Relaxed crystal structures

LaNi2Be3 (P6/mmm), relaxed in r2SCAN:
{"group": "P6/mmm", "cell": {"a": 5.081, "c": 3.579}, "sites": [["La", "1a", 0, 0, 0], ["Ni", "2c", "1/3", "2/3", 0], ["Be", "3g", 0.5, 0, 0.5]]}

LaNi3Be2 (P6/mmm), relaxed in r2SCAN:
{"group": "P6/mmm", "cell": {"a": 5.109, "c": 3.438}, "sites": [["La", "1a", 0, 0, 0], ["Be", "2c", "1/3", "2/3", 0], ["Ni", "3g", 0.5, 0, 0.5]]}

LaYNi2C4 (Amm2), relaxed in r2SCAN:
{"group": "Amm2", "cell": {"a": 7.621, "b": 4.505, "c": 6.047}, "sites": [["La", "2a", 0, 0, 0], ["Y", "2b", 0.5, 0, -0.0029], ["Ni", "4c", 0.2686, 0, 0.6091], ["C", "8f", 0.2685, 0.3491, 0.7992]]}

CaLaNi2C4 (Amm2), relaxed in r2SCAN:
{"group": "Amm2", "cell": {"a": 7.642, "b": 4.528, "c": 6.085}, "sites": [["La", "2a", 0, 0, 0], ["Ca", "2b", 0.5, 0, 0.0038], ["Ni", "4c", 0.2588, 0, 0.6203], ["C", "8f", 0.2586, 0.3522, 0.81]]}

LaNiC2 (Cmcm), relaxed in r2SCAN:
{"group": "Cmcm", "cell": {"a": 4.533, "b": 6.07, "c": 8.062}, "sites": [["La", "4a", 0, 0, 0], ["Ni", "4c", 0, 0.6128, 0.25], ["C", "8g", 0.3502, 0.803, 0.25]]}

LaScNi2C4 (C2/m), relaxed in r2SCAN:
{"group": "C2/m", "cell": {"a": 5.908, "b": 4.461, "c": 7.417, "beta": 90.14}, "sites": [["La", "2a", 0, 0, 0], ["Sc", "2c", 0, 0, 0.5], ["Ni", "4i", 0.6096, 0, 0.2721], ["C", "8j", 0.7992, 0.3468, 0.2846]]}
